Relaxed structures: Cmc21 BaMgF4(010) on I-42d AgAlS2(101)

3 cells of BaMgF4(010) on 2 of AgAlS2(101), with [001] along [010]; the film is strained by −1.0% and −4.6% in the plane and +2.2% along its normal. The learned potential PET-MAD placed the film on the substrate, for up to three pairs of terminations. DFT then relaxed up to 6 Å on each side of the interface, with the rest of the substrate held and the rest of the film rigid, and the same atoms of each slab alone.

The interface (16 Ag, 16 Al, 18 Ba, 72 F, 18 Mg and 32 S atoms), relaxed in r2SCAN+rVV10:
172
Lattice="5.7075 0 0 0 11.7561 0 0 0 56" pbc="T T F"
S 2.004 2.576 7.329
S 4.857 8.454 7.329
Ag 0.199 1.154 7.806
Ag 3.052 7.032 7.806
Ag 0.299 3.887 8.588
Ag 3.152 9.765 8.588
S 4.156 0.287 9.135
S 1.302 6.165 9.135
Al 2.778 2.108 9.348
Al 5.631 7.986 9.348
S 4.008 3.885 10.074
S 1.154 9.763 10.074
Al 2.858 5.718 10.725
Al 0.005 11.596 10.725
S 1.434 1.535 11.111
S 4.288 7.413 11.111
Ag 5.686 3.453 11.948
Ag 2.833 9.331 11.948
S 1.679 5.259 12.584
S 4.532 11.137 12.584
Ag 2.854 1.197 13.207
Ag 0 7.075 13.207
S 4.281 3.135 14.051
S 1.427 9.013 14.051
Al 2.854 4.829 14.455
Al 0 10.707 14.455
S 1.175 0.767 15.079
S 4.029 6.645 15.079
Al 0 2.583 15.702
Al 2.854 8.461 15.702
S 1.427 4.276 16.106
S 4.281 10.154 16.106
Ag 2.854 0.336 16.95
Ag 0 6.214 16.95
S 4.532 2.152 17.573
S 1.679 8.03 17.573
Ag 2.854 3.968 18.197
Ag 0 9.846 18.197
S 1.427 0.028 19.041
S 4.281 5.906 19.041
Al 0 1.722 19.445
Al 2.854 7.6 19.445
S 1.175 3.538 20.068
S 4.029 9.416 20.068
Al 0 5.353 20.692
Al 2.854 11.232 20.692
S 4.307 1.142 21.116
S 1.382 7.09 21.086
Ag 2.802 3.019 21.96
Ag 5.686 9.056 22.023
S 4.524 4.844 22.521
S 1.686 10.852 22.588
Ag 2.792 6.548 23.12
Ag 5.575 0.804 23.33
S 4.091 8.599 23.955
S 1.427 2.736 24.059
Al 5.668 4.431 24.406
Al 2.824 10.447 24.524
Al 0.278 8.244 24.978
S 1.179 6.235 25.063
S 4.085 0.351 25.308
Al 2.987 2.264 25.638
S 1.311 9.805 26.033
S 4.313 4.006 26.101
F 2.158 2.245 27.164
Ba 1.656 4.963 28.002
F 2.992 7.081 28.337
F 2.856 10.821 28.531
F 0.061 6.736 28.781
F 5.686 10.792 28.773
F 0.144 3.177 29.028
Ba 1.384 0.971 29.391
Ba 1.445 8.815 29.383
F 3.805 4.866 29.659
F 4.186 1.121 29.876
Mg 4.174 6.816 29.878
Mg 4.178 10.814 29.906
Mg 4.276 3.07 30.086
F 4.272 8.83 30.128
F 2.494 2.928 30.89
F 2.547 6.923 31.009
F 2.574 10.834 31.081
F 5.283 6.75 31.547
F 5.36 10.928 31.509
F 5.25 3.014 31.697
F 1.315 1.041 32.413
F 1.242 8.847 32.374
Mg 1.356 3.009 32.526
Mg 1.332 6.843 32.515
F 1.359 4.92 32.556
Mg 1.33 10.824 32.571
Ba 4.331 8.832 33.323
Ba 4.363 1.019 33.457
Ba 4.367 4.946 33.485
F 2.796 2.973 33.788
F 2.796 6.892 33.788
F 2.796 10.81 33.788
F 0.185 2.975 34.145
F 0.185 6.894 34.145
F 0.185 10.812 34.145
F 3.04 1.012 35.723
F 3.04 4.931 35.723
F 3.04 8.85 35.723
F 5.651 1.012 36.081
F 5.651 4.931 36.081
F 5.651 8.85 36.081
Ba 1.504 2.973 36.453
Ba 1.504 6.891 36.453
Ba 1.504 10.81 36.453
Mg 4.183 1.013 37.31
Mg 4.183 4.932 37.31
Mg 4.183 8.851 37.31
F 4.162 2.973 37.425
F 4.162 6.891 37.425
F 4.162 10.81 37.425
F 2.444 1.016 38.251
F 2.444 4.934 38.251
F 2.444 8.853 38.251
F 5.297 1.014 38.898
F 5.297 4.933 38.898
F 5.297 8.852 38.898
F 1.309 2.974 39.724
F 1.309 6.893 39.724
F 1.309 10.812 39.724
Mg 1.329 1.015 39.839
Mg 1.329 4.934 39.839
Mg 1.329 8.853 39.839
Ba 4.357 2.974 40.697
Ba 4.357 6.893 40.697
Ba 4.357 10.812 40.697
F 2.796 1.014 41.069
F 2.796 4.932 41.069
F 2.796 8.851 41.069
F 0.185 1.016 41.427
F 0.185 4.934 41.427
F 0.185 8.853 41.427
F 3.04 2.972 43.004
F 3.04 6.891 43.004
F 3.04 10.809 43.004
F 5.651 2.972 43.363
F 5.651 6.89 43.363
F 5.651 10.809 43.363
Ba 1.504 1.013 43.735
Ba 1.504 4.932 43.735
Ba 1.504 8.851 43.735
Mg 4.189 2.972 44.584
Mg 4.189 6.891 44.584
Mg 4.189 10.809 44.584
F 4.163 1.012 44.713
F 4.163 4.931 44.713
F 4.163 8.85 44.713
F 2.5 2.973 45.606
F 2.5 6.892 45.606
F 2.5 10.81 45.606
F 5.386 2.97 46.105
F 5.386 6.889 46.105
F 5.386 10.808 46.105
F 1.337 1.013 47.058
F 1.337 4.932 47.058
F 1.337 8.851 47.058
Mg 1.342 2.973 47.234
Mg 1.342 6.891 47.234
Mg 1.342 10.81 47.234
Ba 4.321 1.014 47.793
Ba 4.321 4.933 47.793
Ba 4.321 8.851 47.793
F 2.852 2.972 48.398
F 2.852 6.891 48.398
F 2.852 10.81 48.398
F 0.042 2.975 48.672
F 0.042 6.893 48.672
F 0.042 10.812 48.672

The strained slab of Cmc21 BaMgF4(010) alone (18 Ba, 72 F and 18 Mg atoms), relaxed in r2SCAN+rVV10:
108
Lattice="5.7075 0 0 0 11.7561 0 0 0 33.6" pbc="T T F"
F 2.882 2.972 6.707
F 2.882 6.89 6.707
F 2.882 10.809 6.707
F 0.001 2.971 6.965
F 0.001 6.89 6.965
F 0.001 10.809 6.965
Ba 1.464 1.012 7.593
Ba 1.464 4.931 7.593
Ba 1.464 8.85 7.593
Mg 4.197 2.971 8.124
Mg 4.197 6.89 8.124
Mg 4.197 10.809 8.124
F 4.198 1.012 8.318
F 4.198 4.931 8.318
F 4.198 8.85 8.318
F 2.555 2.971 9.282
F 2.555 6.89 9.282
F 2.555 10.809 9.282
F 5.368 2.971 9.752
F 5.368 6.89 9.752
F 5.368 10.809 9.752
F 1.315 1.012 10.655
F 1.315 4.93 10.655
F 1.315 8.849 10.655
Mg 1.339 2.971 10.793
Mg 1.339 6.89 10.793
Mg 1.339 10.809 10.793
Ba 4.349 1.011 11.597
Ba 4.349 4.93 11.597
Ba 4.349 8.849 11.597
F 2.8 2.97 12.011
F 2.8 6.889 12.011
F 2.8 10.807 12.011
F 0.19 2.972 12.368
F 0.19 6.891 12.368
F 0.19 10.81 12.368
F 3.044 1.01 13.946
F 3.044 4.928 13.946
F 3.044 8.847 13.946
F 5.655 1.009 14.304
F 5.655 4.928 14.304
F 5.655 8.847 14.304
Ba 1.508 2.97 14.676
Ba 1.508 6.888 14.676
Ba 1.508 10.807 14.676
Mg 4.188 1.01 15.533
Mg 4.188 4.929 15.533
Mg 4.188 8.848 15.533
F 4.166 2.97 15.647
F 4.166 6.888 15.647
F 4.166 10.807 15.647
F 2.448 1.013 16.474
F 2.448 4.931 16.474
F 2.448 8.85 16.474
F 5.301 1.011 17.121
F 5.301 4.93 17.121
F 5.301 8.849 17.121
F 1.313 2.971 17.947
F 1.313 6.89 17.947
F 1.313 10.809 17.947
Mg 1.333 1.012 18.062
Mg 1.333 4.931 18.062
Mg 1.333 8.85 18.062
Ba 4.361 2.972 18.919
Ba 4.361 6.89 18.919
Ba 4.361 10.809 18.919
F 2.8 1.011 19.292
F 2.8 4.929 19.292
F 2.8 8.848 19.292
F 0.19 1.013 19.65
F 0.19 4.931 19.65
F 0.19 8.85 19.65
F 3.044 2.969 21.227
F 3.044 6.888 21.227
F 3.044 10.806 21.227
F 5.655 2.969 21.586
F 5.655 6.888 21.586
F 5.655 10.806 21.586
Ba 1.508 1.01 21.958
Ba 1.508 4.929 21.958
Ba 1.508 8.848 21.958
Mg 4.194 2.969 22.807
Mg 4.194 6.888 22.807
Mg 4.194 10.806 22.807
F 4.167 1.009 22.936
F 4.167 4.928 22.936
F 4.167 8.847 22.936
F 2.505 2.97 23.829
F 2.505 6.889 23.829
F 2.505 10.807 23.829
F 5.39 2.967 24.328
F 5.39 6.886 24.328
F 5.39 10.805 24.328
F 1.341 1.01 25.281
F 1.341 4.929 25.281
F 1.341 8.848 25.281
Mg 1.347 2.97 25.456
Mg 1.347 6.888 25.456
Mg 1.347 10.807 25.456
Ba 4.325 1.011 26.016
Ba 4.325 4.93 26.016
Ba 4.325 8.848 26.016
F 2.857 2.969 26.621
F 2.857 6.888 26.621
F 2.857 10.807 26.621
F 0.046 2.972 26.895
F 0.046 6.89 26.895
F 0.046 10.809 26.895

The interface (16 Ag, 16 Al, 18 Ba, 72 F, 18 Mg and 32 S atoms), relaxed in r2SCAN+rVV10:
172
Lattice="5.7075 0 0 0 11.7561 0 0 0 56" pbc="T T F"
S 4.214 0.353 7.513
S 1.361 6.231 7.513
S 4.085 3.973 8.314
S 1.231 9.851 8.314
Al 3.216 1.971 8.528
Al 0.363 7.849 8.528
Al 2.831 5.673 9.064
Al 5.684 11.551 9.064
S 1.316 1.601 9.585
S 4.169 7.479 9.585
Ag 5.572 3.585 10.324
Ag 2.718 9.463 10.324
S 1.691 5.254 10.992
S 4.545 11.132 10.992
Ag 2.859 1.194 11.572
Ag 0.005 7.072 11.572
S 4.281 3.135 12.462
S 1.427 9.013 12.462
Al 2.854 4.829 12.866
Al 0 10.707 12.866
S 1.175 0.767 13.489
S 4.029 6.645 13.489
Al 0 2.583 14.113
Al 2.854 8.461 14.113
S 1.427 4.276 14.517
S 4.281 10.154 14.517
Ag 2.854 0.336 15.36
Ag 0 6.214 15.36
S 4.532 2.152 15.984
S 1.679 8.03 15.984
Ag 2.854 3.968 16.608
Ag 0 9.846 16.608
S 1.427 0.028 17.452
S 4.281 5.906 17.452
Al 0 1.722 17.855
Al 2.854 7.6 17.855
S 1.175 3.538 18.479
S 4.029 9.416 18.479
Al 0 5.353 19.103
Al 2.854 11.232 19.103
S 4.281 1.169 19.506
S 1.427 7.047 19.506
Ag 2.854 3.107 20.35
Ag 0 8.985 20.35
S 4.532 4.923 20.974
S 1.679 10.801 20.974
Ag 0.079 0.909 21.551
Ag 2.676 6.612 21.733
S 4.238 8.586 22.308
S 1.432 2.839 22.483
Al 2.851 10.267 22.808
Al 5.654 4.486 22.898
S 4.01 0.404 23.315
S 1.041 6.297 23.674
Al 5.542 8.21 24.107
Al 2.822 2.171 24.151
S 1.454 9.735 24.467
S 4.189 3.961 24.57
Ag 0.227 0.184 24.79
Ag 3.19 6.319 25.023
S 2.054 1.33 26.039
Ag 0.002 2.745 26.025
S 4.376 8.26 25.97
Ag 3.653 10.752 26.092
Ba 1.229 8.625 27.91
F 5.639 10.892 28.075
F 0.015 6.417 28.24
F 0.065 2.887 28.338
F 2.9 10.554 28.493
F 2.945 2.88 28.597
F 2.884 6.803 28.596
Ba 1.542 0.841 29.293
Ba 1.56 4.821 29.447
F 4.734 8.696 29.547
Mg 4.467 6.776 29.709
Mg 4.471 10.609 29.673
F 4.393 0.85 29.827
Mg 4.445 2.83 29.758
F 4.412 4.785 30.012
F 0.406 10.689 30.789
F 0.366 2.774 30.9
F 0.368 6.752 30.876
F 3.247 2.788 31.339
F 3.308 6.802 31.347
F 3.324 10.615 31.31
F 1.645 0.839 32.232
F 1.637 4.786 32.23
Mg 1.601 10.618 32.337
Mg 1.601 2.803 32.409
Mg 1.601 6.797 32.363
F 1.612 8.71 32.392
Ba 4.297 0.842 33.213
Ba 4.302 4.8 33.191
Ba 4.302 8.698 33.215
F 0.144 2.82 33.597
F 0.144 6.739 33.597
F 0.144 10.657 33.597
F 2.755 2.822 33.955
F 2.755 6.741 33.955
F 2.755 10.659 33.955
F 5.607 0.859 35.532
F 5.607 4.778 35.532
F 5.607 8.697 35.532
F 2.996 0.859 35.891
F 2.996 4.778 35.891
F 2.996 8.697 35.891
Ba 1.436 2.819 36.263
Ba 1.436 6.738 36.263
Ba 1.436 10.657 36.263
Mg 4.464 0.86 37.12
Mg 4.464 4.779 37.12
Mg 4.464 8.698 37.12
F 4.485 2.819 37.234
F 4.485 6.738 37.234
F 4.485 10.657 37.234
F 0.496 0.863 38.061
F 0.496 4.781 38.061
F 0.496 8.7 38.061
F 3.35 0.861 38.708
F 3.35 4.78 38.708
F 3.35 8.698 38.708
F 1.631 2.821 39.533
F 1.631 6.74 39.533
F 1.631 10.659 39.533
Mg 1.611 0.862 39.649
Mg 1.611 4.781 39.649
Mg 1.611 8.7 39.649
Ba 4.29 2.821 40.506
Ba 4.29 6.74 40.506
Ba 4.29 10.659 40.506
F 0.144 0.861 40.879
F 0.144 4.779 40.879
F 0.144 8.698 40.879
F 2.755 0.863 41.236
F 2.755 4.781 41.236
F 2.755 8.7 41.236
F 5.607 2.819 42.814
F 5.607 6.737 42.814
F 5.607 10.656 42.814
F 2.996 2.819 43.172
F 2.996 6.737 43.172
F 2.996 10.656 43.172
Ba 1.436 0.86 43.544
Ba 1.436 4.779 43.544
Ba 1.436 8.697 43.544
Mg 4.458 2.819 44.394
Mg 4.458 6.737 44.394
Mg 4.458 10.656 44.394
F 4.484 0.859 44.522
F 4.484 4.778 44.522
F 4.484 8.697 44.522
F 0.44 2.82 45.416
F 0.44 6.739 45.416
F 0.44 10.657 45.416
F 3.261 2.817 45.915
F 3.261 6.736 45.915
F 3.261 10.655 45.915
F 1.603 0.86 46.867
F 1.603 4.779 46.867
F 1.603 8.697 46.867
Mg 1.598 2.82 47.043
Mg 1.598 6.738 47.043
Mg 1.598 10.657 47.043
Ba 4.327 0.861 47.603
Ba 4.327 4.779 47.603
Ba 4.327 8.698 47.603
F 0.088 2.819 48.208
F 0.088 6.738 48.208
F 0.088 10.656 48.208
F 2.898 2.821 48.482
F 2.898 6.74 48.482
F 2.898 10.659 48.482
